Relaxed crystal structures

Mg4MnO5 (I4/m), relaxed in r2SCAN:
{"group": "I4/m", "cell": {"a": 6.737, "c": 4.252}, "sites": [["Mg", "8h", 0.1988, 0.398, 0], ["Mn", "2a", 0, 0, 0], ["O", "2b", 0, 0, 0.5], ["O", "8h", 0.1055, 0.6918, 0]]}

Ti4VO5 (C2/m), no spin, relaxed in r2SCAN:
{"group": "C2/m", "cell": {"a": 9.153, "b": 4.069, "c": 5.874, "beta": 106.88}, "sites": [["V", "2c", 0, 0, 0.5], ["Ti", "4i", 0.343, 0, 0.1785], ["Ti", "4i", 0.3615, 0, 0.6634], ["O", "2b", 0, 0.5, 0], ["O", "4i", 0.1728, 0, 0.3479], ["O", "4i", 0.1769, 0, 0.8234]]}

LiTi4O5 (I4/m), relaxed in r2SCAN:
{"group": "I4/m", "cell": {"a": 6.665, "c": 4.118}, "sites": [["Ti", "8h", 0.1832, 0.4109, 0], ["Li", "2a", 0, 0, 0], ["O", "2b", 0, 0, 0.5], ["O", "8h", 0.1091, 0.7191, 0]]}

Mg4CoO5 (I4/m), relaxed in r2SCAN:
{"group": "I4/m", "cell": {"a": 6.695, "c": 4.149}, "sites": [["Mg", "8h", 0.1987, 0.3968, 0], ["Co", "2a", 0, 0, 0], ["O", "2b", 0, 0, 0.5], ["O", "8h", 0.1034, 0.6951, 0]]}

Mg4VO5 (Immm), relaxed in r2SCAN:
{"group": "Immm", "cell": {"a": 2.966, "b": 15, "c": 4.235}, "sites": [["V", "2a", 0, 0, 0], ["Mg", "4g", 0, 0.2012, 0], ["Mg", "4g", 0, 0.3994, 0], ["O", "2c", 0, 0, 0.5], ["O", "4h", 0, 0.1996, 0.5], ["O", "4h", 0, 0.3957, 0.5]]}

MgBe4O5 (I-4), relaxed in r2SCAN:
{"group": "I-4", "cell": {"a": 6.208, "c": 3.985}, "sites": [["Mg", "2a", 0, 0, 0], ["Be", "8g", 0.1941, 0.4032, -0.006], ["O", "2c", 0, 0.5, 0.25], ["O", "8g", 0.2202, 0.8856, 0.2863]]}

MgO (Fm-3m), no spin, relaxed in r2SCAN:
{"group": "Fm-3m", "cell": {"a": 4.204}, "sites": [["Mg", "4a", 0, 0, 0], ["O", "4b", 0.5, 0.5, 0.5]]}
